Relaxed structures from a DFT study of an O vacancy in amorphous In-Ga-Zn oxide (In:Ga:Zn = 2:3:1)

They can include metastable forms and reference structures, such as a clean host or a free molecule. Learned potentials proposed many of the starting structures, and made any amorphous part.

A periodic cell (Ga36In24O101Zn12, charge +2), relaxed in r2SCAN:
173
Lattice="12.9819 0 0 0 12.9819 0 0 0 12.9819" pbc="T T T"
In 10.649 0.162 0.013
O 8.573 12.688 0.01
O 0.426 9.543 0.164
Ga 8.636 4.833 0.427
O 2.341 12.214 0.496
O 3.625 8.989 0.707
Ga 2.816 3.14 0.818
O 7.132 3.833 0.869
O 7.022 10.807 0.863
Ga 0.361 6.083 1.032
O 6.609 7.876 1.009
Ga 8.848 10.614 0.956
O 12.916 2.539 1.143
O 1.815 4.643 1.1
In 1.027 0.742 1.155
O 4.344 4.127 1.19
O 11.766 7.188 1.172
In 11.438 9.215 1.191
O 10.159 4.183 1.278
Ga 3.267 5.808 1.257
In 6.794 12.862 1.311
O 9.315 8.842 1.375
In 3.907 11.021 1.391
Zn 1.76 9.003 1.528
Ga 5.016 8.273 1.79
O 1.711 7.123 1.859
O 10.402 1.08 1.965
O 2.751 1.755 2.027
Ga 5.854 3.928 2.209
Ga 8.019 7.818 2.214
O 4.898 12.624 2.195
O 4.35 6.703 2.44
Ga 9.886 2.789 2.46
O 8.52 6.034 2.46
O 12.626 5.241 2.608
In 10.675 6.15 2.619
O 9.702 11.183 2.579
Ga 12.815 3.43 2.715
O 5.042 9.771 2.837
O 12.597 9.884 2.896
O 7.95 0.37 3.04
Ga 4.231 1.121 3.002
O 2.462 10.345 2.956
O 5.683 2.275 3.087
O 0.76 12.928 3.103
Ga 9.75 12.875 3.218
O 8.359 3.108 3.49
Ga 0.882 11.123 3.473
O 6.166 5.026 3.621
O 11.243 3.093 3.729
Zn 1.534 6.988 3.789
O 7.927 8.714 3.819
O 10.746 7.935 3.901
Zn 9.441 9.885 4.003
Ga 7.157 1.658 4.113
O 0.981 2.88 4.064
Ga 7.991 4.88 4.109
Ga 1.518 1.149 4.319
Ga 3.993 9.775 4.341
O 2.463 5.402 4.363
In 4.456 6.2 4.507
Ga 12.117 9.036 4.541
O 3.338 0.987 4.614
O 9.842 5.412 4.617
O 3.293 8.088 4.712
O 5.965 0.258 4.829
O 10.558 0.108 4.867
O 0.465 7.922 5.097
Ga 11.082 4.177 5.229
Ga 1.367 4.281 5.26
O 0.581 10.906 5.294
O 6.101 7.312 5.417
O 10.891 10.203 5.369
Zn 9.954 7.194 5.523
Ga 7.159 8.834 5.514
O 5.653 10.102 5.461
O 8.149 10.75 5.681
Ga 6.629 11.762 5.678
Zn 11.996 12.029 5.722
O 12.667 4.931 5.779
O 0.805 0.429 5.876
O 7.755 1.887 5.909
O 3.139 10.605 5.923
O 7.494 4.683 5.984
In 9.699 1.319 6.307
In 4.696 0.991 6.357
In 2.068 8.51 6.36
Ga 1.86 11.894 6.433
O 4.635 5.309 6.458
Ga 6.364 5.982 6.631
O 8.598 8.133 6.596
O 10.404 3.249 6.658
O 2.072 3.407 6.716
Ga 7.179 3.196 7.125
In 9.721 10.725 7.089
O 10.902 7.135 7.262
O 5.79 12.264 7.3
O 3.003 0.353 7.371
O 1.825 6.421 7.367
In 4.718 10.29 7.431
O 5.428 2.556 7.52
In 1.237 1.716 7.567
In 12.714 6.259 7.577
O 9.383 12.769 7.641
O 12.158 1.506 7.798
In 3.2 4.854 7.845
O 11.703 11.428 7.806
O 3.696 8.501 7.924
O 0.746 8.871 7.971
Ga 9.441 7.721 8.248
O 6.431 9.338 8.229
O 1.437 11.614 8.222
Ga 11.372 3.157 8.272
O 6.746 6.413 8.322
Ga 0.088 10.443 8.636
O 7.922 3.557 8.715
O 12.399 4.535 8.782
O 9.528 9.554 8.877
In 10.974 0.161 8.974
In 2.188 7.644 9.167
In 5.427 7.761 9.206
O 4.119 11.247 9.183
Ga 2.742 12.702 9.214
Zn 5.72 12.533 9.263
O 10.304 2.175 9.38
Zn 4.738 2.597 9.377
O 3.002 3.558 9.472
O 1.513 1.176 9.578
O 3.851 6.25 9.582
Zn 7.609 9.923 9.556
O 9.223 6.661 9.745
O 0.288 6.825 9.715
In 7.616 5.224 9.834
O 4.376 0.773 10.032
O 7.039 11.677 10.367
O 12.567 10.3 10.45
Ga 1.869 2.654 10.632
O 10.04 12.226 10.636
Ga 12.86 5.229 10.675
O 7.833 1.506 10.849
Ga 9.337 2.631 10.827
O 5.474 3.838 10.764
Ga 3.685 10.415 10.793
O 2.28 8.941 10.878
O 5.01 9.033 10.922
In 10.279 10.052 10.943
O 2.394 11.859 10.892
O 6.294 6.514 10.969
Ga 4.703 5.473 11.097
Ga 8.285 12.76 11.144
O 0.443 3.569 11.258
O 11.176 5.032 11.45
Ga 10.186 6.569 11.391
In 0.167 8.23 11.425
O 8.094 9.381 11.397
O 8.383 4.058 11.544
O 11.048 8.194 11.487
Zn 3.661 8.04 12.016
Zn 6.404 10.396 12.008
In 0.778 11.316 12.04
In 3.876 0.3 12.118
In 6.617 2.739 12.107
O 2.685 2.093 12.248
O 10.482 2.051 12.151
O 0.597 6.332 12.199
Zn 7.375 7.681 12.17
O 4.637 11.286 12.267
Zn 11.887 3.29 12.546
O 3.779 6.223 12.48
O 8.851 6.485 12.658
O 12.666 12.87 12.787
O 5.679 1.113 12.952
O 10.525 10.779 12.975

A periodic cell (Ga36In24O101Zn12, charge +2), relaxed in HSE06:
173
Lattice="12.9819 0 0 0 12.9819 0 0 0 12.9819" pbc="T T T"
In 10.648 0.172 0.024
O 8.591 12.692 0.006
O 0.417 9.552 0.157
Ga 8.647 4.785 0.348
O 2.345 12.229 0.486
O 3.634 9.001 0.706
Ga 2.815 3.148 0.814
O 7.126 3.83 0.834
O 7.033 10.826 0.849
Ga 0.353 6.105 1.043
O 6.612 7.893 1.034
Ga 8.851 10.613 0.963
O 12.938 2.524 1.133
O 1.82 4.653 1.093
In 1.029 0.727 1.172
O 4.339 4.127 1.211
O 11.762 7.217 1.202
In 11.436 9.231 1.208
O 10.119 4.191 1.286
Ga 3.274 5.805 1.256
In 6.791 12.86 1.303
O 9.316 8.85 1.397
In 3.892 11.03 1.397
Zn 1.766 9.004 1.506
Ga 5.012 8.283 1.799
O 1.706 7.131 1.866
O 10.387 1.096 1.957
O 2.751 1.756 2.011
Ga 5.867 3.919 2.196
Ga 8.017 7.839 2.245
O 4.893 12.63 2.179
O 4.335 6.719 2.446
Ga 9.874 2.804 2.466
O 8.521 6.078 2.54
O 12.589 5.224 2.566
In 10.659 6.159 2.618
O 9.686 11.197 2.584
Ga 12.814 3.426 2.697
O 5.015 9.782 2.844
O 12.559 9.917 2.912
O 2.441 10.341 2.939
O 7.944 0.383 3.017
Ga 4.227 1.128 2.985
O 5.684 2.268 3.077
O 0.781 12.93 3.112
Ga 9.741 12.89 3.206
O 8.346 3.114 3.484
Ga 0.877 11.122 3.478
O 6.158 5.014 3.609
O 11.25 3.085 3.712
Zn 1.581 7.022 3.801
O 7.91 8.757 3.833
O 10.742 7.923 3.923
O 0.985 2.888 4.049
Zn 9.428 9.913 4.027
Ga 7.15 1.655 4.104
Ga 7.988 4.89 4.106
Ga 1.53 1.161 4.323
O 2.465 5.408 4.373
Ga 3.996 9.766 4.36
In 4.462 6.183 4.499
Ga 12.1 9.032 4.54
O 3.351 1.003 4.603
O 9.856 5.383 4.63
O 3.298 8.085 4.735
O 5.988 0.24 4.846
O 10.541 0.115 4.858
O 0.485 7.969 5.083
Ga 11.1 4.157 5.219
Ga 1.367 4.282 5.253
O 0.585 10.945 5.296
O 6.097 7.298 5.405
O 10.887 10.202 5.386
Zn 9.96 7.16 5.537
Ga 7.16 8.813 5.53
O 5.653 10.084 5.48
O 8.148 10.733 5.731
Ga 6.626 11.736 5.698
Zn 11.987 12.033 5.718
O 12.671 4.932 5.775
O 0.824 0.457 5.882
O 7.756 1.902 5.891
O 3.137 10.603 5.929
O 7.476 4.687 5.976
In 4.702 0.967 6.347
In 9.675 1.314 6.291
In 2.065 8.512 6.374
Ga 1.861 11.903 6.438
O 4.622 5.305 6.452
O 10.458 3.196 6.641
Ga 6.349 5.981 6.63
O 8.579 8.069 6.605
O 2.049 3.422 6.726
Ga 7.159 3.199 7.108
In 9.736 10.735 7.104
O 10.931 7.153 7.269
O 5.779 12.242 7.304
O 3.017 0.343 7.365
O 1.808 6.43 7.382
In 4.71 10.276 7.443
O 5.427 2.528 7.497
In 1.266 1.713 7.573
In 12.71 6.233 7.591
O 9.402 12.774 7.623
In 3.188 4.874 7.833
O 11.701 11.431 7.819
O 12.211 1.499 7.877
O 3.686 8.497 7.929
O 0.772 8.899 7.987
Ga 9.462 7.723 8.243
O 1.426 11.643 8.223
Ga 11.388 3.136 8.275
O 6.684 6.39 8.329
O 6.409 9.326 8.252
Ga 0.096 10.459 8.646
O 7.883 3.564 8.702
O 12.37 4.541 8.789
O 9.524 9.553 8.867
In 10.969 0.163 8.968
In 2.182 7.654 9.173
In 5.41 7.758 9.218
O 4.105 11.236 9.188
Ga 2.748 12.699 9.219
O 10.276 2.167 9.348
Zn 5.715 12.512 9.269
Zn 4.745 2.591 9.359
O 3.026 3.576 9.447
O 1.564 1.196 9.576
O 3.838 6.264 9.597
Zn 7.609 9.914 9.558
O 9.219 6.651 9.726
O 0.298 6.827 9.722
In 7.614 5.23 9.809
O 4.385 0.764 10.037
O 7.045 11.672 10.373
O 12.571 10.305 10.457
Ga 1.912 2.674 10.621
O 10.038 12.207 10.614
Ga 12.862 5.245 10.685
Ga 9.341 2.61 10.813
O 5.458 3.825 10.779
Ga 3.675 10.412 10.801
O 7.843 1.493 10.862
O 2.277 8.933 10.886
O 5.004 9.034 10.925
O 2.382 11.85 10.894
O 6.303 6.5 10.968
In 10.27 10.045 10.95
Ga 4.71 5.472 11.092
Ga 8.296 12.747 11.146
O 0.479 3.589 11.233
O 11.182 5.036 11.446
Ga 10.183 6.564 11.371
In 0.157 8.239 11.425
O 11.046 8.186 11.441
O 8.096 9.371 11.398
O 8.389 4.04 11.51
Zn 3.662 8.035 12.021
Zn 6.397 10.401 12.004
In 0.77 11.321 12.04
In 3.879 0.303 12.116
O 10.516 2.035 12.112
In 6.609 2.723 12.088
O 2.724 2.116 12.234
O 0.574 6.353 12.212
Zn 7.378 7.667 12.19
O 4.622 11.29 12.27
Zn 11.944 3.246 12.5
O 3.797 6.218 12.484
O 8.859 6.463 12.65
O 12.655 12.845 12.826
O 5.692 1.1 12.939
O 10.518 10.764 12.975

A periodic cell (Ga36In24O101Zn12, charge +2), relaxed in r2SCAN:
173
Lattice="12.9819 0 0 0 12.9819 0 0 0 12.9819" pbc="T T T"
In 10.649 0.141 0.006
O 8.58 12.658 0.005
O 0.432 9.498 0.153
Ga 8.623 4.834 0.45
O 2.334 12.196 0.489
O 3.612 8.955 0.703
Ga 2.81 3.114 0.811
O 7.127 3.814 0.874
Ga 8.859 10.597 0.943
O 7.03 10.783 0.858
Ga 0.36 6.053 0.969
O 6.605 7.861 1.001
In 1.019 0.728 1.149
O 1.796 4.614 1.078
O 11.75 7.114 1.14
O 12.911 2.54 1.156
O 4.326 4.105 1.194
In 11.44 9.158 1.158
O 10.168 4.193 1.294
Ga 3.249 5.79 1.25
In 6.789 12.834 1.306
O 9.32 8.821 1.363
In 3.893 10.991 1.382
Zn 1.757 8.954 1.565
O 1.687 7.072 1.845
Ga 5.009 8.25 1.786
O 10.405 1.068 1.96
O 2.74 1.736 2.031
Ga 5.84 3.908 2.209
Ga 8.019 7.804 2.202
O 4.885 12.603 2.178
O 8.501 6.01 2.44
O 4.349 6.675 2.423
Ga 9.891 2.776 2.455
In 10.66 6.11 2.613
O 9.705 11.172 2.565
Ga 12.836 3.432 2.731
O 12.695 5.274 2.683
O 5.049 9.758 2.821
O 12.6 9.838 2.868
O 2.462 10.319 2.942
O 7.948 0.347 3.032
Ga 4.227 1.096 2.999
O 5.682 2.247 3.077
O 0.753 12.892 3.091
Ga 9.75 12.861 3.208
O 8.363 3.083 3.487
Ga 0.879 11.084 3.457
O 6.147 5 3.623
O 11.248 3.108 3.715
Zn 1.161 6.664 3.705
O 7.937 8.69 3.814
O 10.75 7.886 3.874
Zn 9.41 9.911 4.01
Ga 7.155 1.633 4.109
O 0.973 2.837 4.083
Ga 7.968 4.851 4.109
Ga 1.517 1.103 4.31
Ga 4.022 9.768 4.341
O 2.416 5.365 4.373
In 4.401 6.205 4.494
Ga 12.109 9.002 4.514
O 3.335 0.964 4.61
O 9.82 5.392 4.613
O 3.374 8.095 4.745
O 10.576 0.084 4.85
O 5.96 0.234 4.825
O 0.431 7.842 5.05
Ga 11.064 4.162 5.233
Ga 1.372 4.215 5.299
O 0.586 10.848 5.276
O 6.122 7.252 5.394
O 10.892 10.165 5.352
Zn 9.942 7.19 5.503
Ga 7.15 8.784 5.502
O 5.689 10.075 5.46
O 8.184 10.771 5.645
Ga 6.644 11.745 5.678
Zn 12.002 11.983 5.709
O 12.663 4.901 5.771
O 0.805 0.374 5.865
O 7.765 1.844 5.905
O 3.174 10.617 5.898
O 7.481 4.631 5.982
In 9.713 1.279 6.296
In 2.06 8.415 6.29
In 4.694 0.959 6.357
O 4.597 5.276 6.432
Ga 1.868 11.846 6.419
Ga 6.332 5.921 6.613
O 8.607 8.149 6.589
O 10.393 3.221 6.655
O 2.069 3.355 6.75
Ga 7.196 3.149 7.131
In 9.722 10.69 7.081
O 10.886 7.1 7.247
O 1.818 6.376 7.347
O 5.795 12.234 7.296
O 3.003 0.325 7.373
In 4.716 10.254 7.418
O 5.44 2.52 7.525
In 1.224 1.651 7.565
In 12.704 6.237 7.561
O 9.387 12.738 7.639
O 12.142 1.472 7.772
O 11.705 11.392 7.79
In 3.2 4.82 7.857
O 3.701 8.461 7.901
O 0.755 8.841 7.912
Ga 9.437 7.699 8.242
O 6.432 9.307 8.226
O 1.437 11.583 8.209
Ga 11.366 3.125 8.266
O 6.722 6.36 8.303
Ga 0.095 10.403 8.609
O 7.947 3.524 8.716
O 12.392 4.509 8.764
O 9.53 9.53 8.876
In 10.976 0.127 8.968
In 2.186 7.626 9.132
In 5.422 7.727 9.192
O 4.118 11.213 9.174
Ga 2.741 12.667 9.211
Zn 5.717 12.499 9.258
O 10.332 2.144 9.403
Zn 4.743 2.562 9.38
O 3.011 3.528 9.488
O 1.501 1.138 9.58
O 3.841 6.218 9.571
Zn 7.604 9.896 9.555
O 9.213 6.643 9.74
O 0.277 6.809 9.681
In 7.61 5.194 9.826
O 4.371 0.738 10.031
O 12.575 10.262 10.428
O 7.039 11.653 10.366
Ga 1.865 2.619 10.626
Ga 12.85 5.202 10.639
O 10.045 12.201 10.633
Ga 9.341 2.617 10.831
O 5.481 3.812 10.76
Ga 3.686 10.382 10.784
O 7.842 1.484 10.851
O 2.28 8.907 10.854
O 5.011 9.002 10.917
In 10.278 10.025 10.935
O 2.392 11.821 10.887
O 6.287 6.487 10.957
Ga 4.696 5.444 11.087
Ga 8.287 12.736 11.139
O 0.438 3.545 11.238
O 11.174 5.01 11.433
Ga 10.181 6.545 11.386
In 0.171 8.213 11.391
O 8.096 9.358 11.393
O 8.382 4.041 11.548
O 11.049 8.169 11.494
Zn 3.654 8.011 12.008
Zn 6.403 10.369 12.007
In 0.777 11.285 12.045
In 3.875 0.271 12.117
In 6.627 2.719 12.108
O 0.603 6.306 12.148
O 10.472 2.043 12.174
O 2.67 2.058 12.249
Zn 7.364 7.658 12.158
O 4.635 11.256 12.264
Zn 11.899 3.261 12.527
O 3.77 6.192 12.47
O 8.846 6.469 12.651
O 12.667 12.857 12.772
O 5.683 1.089 12.942
O 10.538 10.751 12.963

A periodic cell (Ga36In24O101Zn12, charge +2), relaxed in HSE06:
173
Lattice="12.9819 0 0 0 12.9819 0 0 0 12.9819" pbc="T T T"
In 10.645 0.141 0.018
O 0.414 9.522 0.148
Ga 8.642 4.76 0.346
O 2.342 12.2 0.477
O 3.632 8.97 0.696
Ga 2.808 3.118 0.806
O 7.12 3.805 0.827
O 7.03 10.796 0.841
Ga 0.35 6.075 1.034
O 6.609 7.862 1.026
Ga 8.848 10.582 0.955
O 12.938 2.495 1.125
O 1.816 4.625 1.082
In 1.026 0.696 1.164
O 4.333 4.096 1.204
Ga 3.271 5.775 1.247
O 11.759 7.185 1.192
In 11.433 9.2 1.199
O 10.117 4.162 1.278
In 6.788 12.83 1.295
O 9.313 8.82 1.39
In 3.888 11 1.389
Zn 1.764 8.973 1.497
Ga 5.008 8.253 1.79
O 1.701 7.101 1.858
O 10.386 1.065 1.951
O 2.747 1.726 2.004
Ga 5.861 3.891 2.189
Ga 8.014 7.808 2.236
O 4.889 12.601 2.17
O 4.332 6.689 2.437
Ga 9.871 2.774 2.457
O 8.519 6.045 2.526
O 12.588 5.195 2.559
In 10.657 6.129 2.611
O 9.682 11.167 2.576
Ga 12.812 3.396 2.69
O 5.011 9.752 2.835
O 12.555 9.886 2.904
O 2.436 10.311 2.928
O 7.941 0.354 3.009
Ga 4.223 1.098 2.976
O 5.68 2.239 3.069
O 0.777 12.899 3.103
Ga 9.737 12.86 3.198
O 8.343 3.084 3.475
Ga 0.873 11.091 3.469
O 6.154 4.986 3.601
O 11.246 3.057 3.705
Zn 1.573 6.99 3.793
O 7.908 8.722 3.825
O 10.738 7.892 3.915
O 0.981 2.857 4.043
Zn 9.423 9.884 4.019
Ga 7.147 1.625 4.095
Ga 7.984 4.859 4.097
Ga 1.527 1.13 4.315
O 2.46 5.378 4.366
Ga 3.994 9.736 4.353
In 4.457 6.153 4.491
Ga 12.096 9.003 4.532
O 3.348 0.972 4.594
O 9.851 5.354 4.621
O 3.294 8.056 4.726
O 10.538 0.085 4.85
O 5.984 0.21 4.837
O 0.48 7.938 5.076
Ga 11.095 4.128 5.212
Ga 1.363 4.251 5.246
O 0.582 10.913 5.287
O 6.091 7.269 5.399
O 10.883 10.173 5.378
Zn 9.955 7.131 5.528
Ga 7.157 8.783 5.522
O 5.65 10.054 5.472
O 8.145 10.704 5.721
Ga 6.623 11.707 5.689
Zn 11.984 12.002 5.709
O 12.667 4.901 5.767
O 0.821 0.426 5.873
O 7.752 1.871 5.882
O 3.135 10.574 5.92
O 7.471 4.657 5.967
In 4.698 0.936 6.338
In 9.672 1.284 6.283
O 4.617 5.275 6.444
In 2.06 8.483 6.364
Ga 1.858 11.873 6.429
O 10.452 3.167 6.633
Ga 6.345 5.951 6.622
O 8.575 8.04 6.597
O 2.045 3.392 6.719
Ga 7.155 3.168 7.099
In 9.733 10.706 7.096
O 10.926 7.123 7.261
O 5.776 12.213 7.296
O 3.014 0.313 7.357
O 1.805 6.4 7.373
In 4.707 10.246 7.435
O 5.423 2.496 7.488
In 1.26 1.682 7.564
In 12.707 6.203 7.582
O 9.398 12.745 7.616
In 3.184 4.843 7.826
O 11.697 11.402 7.811
O 12.204 1.47 7.866
O 3.683 8.467 7.919
O 0.769 8.87 7.978
Ga 9.457 7.693 8.235
O 6.406 9.296 8.243
O 1.422 11.614 8.214
Ga 11.383 3.107 8.267
O 6.681 6.359 8.321
Ga 0.092 10.43 8.638
O 7.878 3.535 8.691
O 12.367 4.511 8.78
O 9.52 9.523 8.859
In 10.964 0.134 8.96
In 2.179 7.625 9.164
In 5.406 7.728 9.21
O 4.103 11.207 9.179
Ga 2.745 12.67 9.21
O 10.274 2.139 9.344
Zn 5.711 12.483 9.26
Zn 4.742 2.561 9.351
O 3.024 3.548 9.441
Zn 7.605 9.884 9.55
O 1.56 1.168 9.567
O 3.835 6.235 9.588
O 9.214 6.621 9.717
O 0.294 6.798 9.713
In 7.609 5.199 9.802
O 4.381 0.735 10.028
O 12.568 10.275 10.448
O 7.042 11.643 10.364
Ga 1.909 2.644 10.613
O 10.034 12.178 10.605
Ga 12.858 5.215 10.675
Ga 9.343 2.582 10.812
O 5.458 3.796 10.769
Ga 3.672 10.382 10.793
O 7.844 1.466 10.857
O 2.274 8.903 10.877
O 5 9.004 10.916
In 10.267 10.015 10.942
O 2.379 11.82 10.884
O 6.298 6.47 10.96
Ga 4.705 5.441 11.083
Ga 8.293 12.718 11.138
O 0.477 3.56 11.225
O 11.178 5.006 11.437
Ga 10.18 6.533 11.362
In 0.154 8.209 11.415
O 11.042 8.156 11.432
O 8.092 9.342 11.389
O 8.386 4.011 11.505
Zn 3.659 8.005 12.011
Zn 6.394 10.373 11.996
In 0.767 11.292 12.032
In 3.876 0.274 12.108
O 10.516 2.005 12.11
In 6.607 2.695 12.081
O 2.72 2.086 12.226
O 0.57 6.324 12.202
Zn 7.374 7.638 12.181
O 4.619 11.261 12.261
Zn 11.944 3.217 12.494
O 3.793 6.188 12.475
O 8.855 6.434 12.64
O 12.652 12.815 12.818
O 5.691 1.07 12.929
O 10.515 10.734 12.966
O 8.588 12.661 12.98

A periodic cell (Ga36In24O101Zn12, charge +2), relaxed in r2SCAN:
173
Lattice="12.9819 0 0 0 12.9819 0 0 0 12.9819" pbc="T T T"
O 5.661 1.057 0.046
O 10.505 10.772 0.021
In 10.641 0.089 0.075
O 8.542 12.69 0.051
O 0.429 9.516 0.205
Ga 8.662 4.807 0.529
O 2.345 12.166 0.563
O 7.171 3.765 0.899
O 3.646 8.968 0.861
O 6.993 10.769 0.918
Ga 2.834 3.046 0.961
O 6.578 7.761 0.974
Ga 8.823 10.56 0.981
Ga 0.398 6.059 1.099
In 1.034 0.707 1.195
O 12.915 2.478 1.235
O 4.368 4.045 1.208
O 1.838 4.567 1.198
O 11.807 7.167 1.225
In 11.438 9.188 1.202
O 10.195 4.003 1.252
Ga 3.286 5.714 1.335
O 9.338 8.782 1.282
In 3.926 10.994 1.358
In 6.82 12.844 1.385
Zn 1.698 8.966 1.591
Ga 5.006 8.085 1.823
O 1.75 7.092 1.93
Ga 8.093 7.682 2.026
O 10.394 0.957 2.056
O 2.784 1.653 2.188
Ga 5.878 3.867 2.224
O 4.954 12.444 2.336
O 8.595 5.921 2.398
Ga 9.926 2.684 2.547
O 12.646 5.194 2.634
O 4.345 6.569 2.563
O 9.612 11.082 2.628
In 10.753 6.123 2.698
Ga 12.84 3.399 2.784
O 12.683 9.859 2.904
O 5.719 2.202 3.046
O 2.528 10.404 3.031
O 7.921 0.396 3.128
Ga 4.331 0.991 3.112
O 5.141 9.382 3.129
O 0.725 12.974 3.203
Ga 9.667 12.768 3.319
Ga 0.886 11.148 3.524
O 8.422 3.088 3.577
O 6.217 4.952 3.632
O 7.929 8.556 3.669
O 11.297 3.002 3.802
Zn 1.676 7.032 3.881
O 10.769 7.884 3.895
O 1.075 2.943 4.085
Ga 8.058 4.88 4.133
Zn 9.354 9.787 4.112
Ga 7.148 1.729 4.215
Ga 1.67 1.242 4.298
Ga 3.751 9.815 4.402
O 2.519 5.413 4.513
Ga 6.409 8.975 4.51
O 9.939 5.377 4.609
Ga 12.1 9.04 4.565
O 3.411 0.919 4.704
In 4.557 6.055 4.668
O 3.26 8.071 4.812
O 5.954 0.328 4.904
O 10.448 12.88 4.976
O 0.496 7.984 5.109
Ga 11.06 4.074 5.308
Ga 1.372 4.297 5.348
O 0.471 11.138 5.319
Zn 12.249 12.78 5.287
O 5.947 7.481 5.446
O 10.778 9.956 5.436
O 5.502 10.331 5.406
O 8.191 10.979 5.497
Zn 10.112 7.175 5.601
Ga 6.647 11.845 5.729
O 0.874 0.646 5.912
O 12.653 4.857 5.867
O 7.569 5.088 5.932
O 7.162 2.377 5.987
O 3.002 10.561 6.047
In 4.708 1.023 6.479
O 4.81 5.008 6.49
In 2.036 8.475 6.481
Ga 1.782 11.939 6.519
Ga 7.159 6.751 6.627
In 9.895 11.45 6.604
O 10.357 3.331 6.812
O 2.064 3.413 6.794
O 8.655 7.771 6.767
Ga 6.318 3.903 6.891
O 11.094 7.196 7.316
O 2.975 0.303 7.448
O 1.892 6.373 7.441
O 5.8 12.275 7.368
In 8.669 2.179 7.47
In 4.732 10.246 7.454
O 9.21 0.177 7.718
O 4.962 2.681 7.668
In 12.792 6.184 7.665
In 1.306 1.769 7.753
In 3.296 4.752 7.906
O 3.687 8.475 8.002
O 11.538 11.501 7.969
O 12.253 1.577 8.118
O 0.735 8.883 8.081
Ga 11.42 3.202 8.337
O 6.584 6.303 8.29
Ga 9.672 7.782 8.347
O 6.39 9.302 8.315
O 1.299 11.656 8.285
O 7.474 3.639 8.399
Ga 12.931 10.451 8.646
O 12.465 4.523 8.919
In 10.891 0.244 9.006
O 9.589 9.523 9.003
In 5.404 7.71 9.249
O 4.082 11.191 9.204
O 10.031 2.385 9.294
In 2.199 7.595 9.253
Zn 5.698 12.459 9.331
Ga 2.695 12.622 9.275
Zn 7.713 9.9 9.498
Zn 4.562 2.543 9.555
O 2.84 3.546 9.594
O 1.552 1.114 9.738
O 3.839 6.185 9.658
In 7.651 5.207 9.762
O 9.3 6.576 9.754
O 0.31 6.792 9.805
O 4.37 0.692 10.117
O 7.059 11.637 10.394
O 12.544 10.26 10.505
O 10.039 12.28 10.7
Ga 1.793 2.607 10.796
Ga 12.883 5.195 10.791
Ga 3.682 10.342 10.815
O 7.846 1.51 10.878
O 5.35 3.75 10.905
Ga 9.376 2.621 10.982
O 6.313 6.422 10.958
O 2.277 8.891 10.971
O 4.985 8.957 10.993
In 10.293 10.043 10.951
O 2.397 11.777 10.957
Ga 4.704 5.439 11.176
Ga 8.273 12.745 11.18
O 0.392 3.533 11.428
Ga 10.177 6.543 11.449
O 8.056 9.342 11.431
O 8.353 4.055 11.513
In 0.152 8.195 11.469
O 11.185 5.023 11.563
O 11.039 8.168 11.581
Zn 6.426 10.357 12.014
O 10.61 1.949 12.105
Zn 7.357 7.636 12.106
Zn 3.637 8.021 12.119
In 0.746 11.278 12.053
In 3.864 0.25 12.157
In 6.598 2.694 12.155
O 0.656 6.31 12.276
O 4.648 11.233 12.288
O 2.614 1.99 12.407
O 3.856 6.224 12.603
Zn 11.823 3.324 12.728
O 8.827 6.444 12.708
O 12.665 12.798 12.882
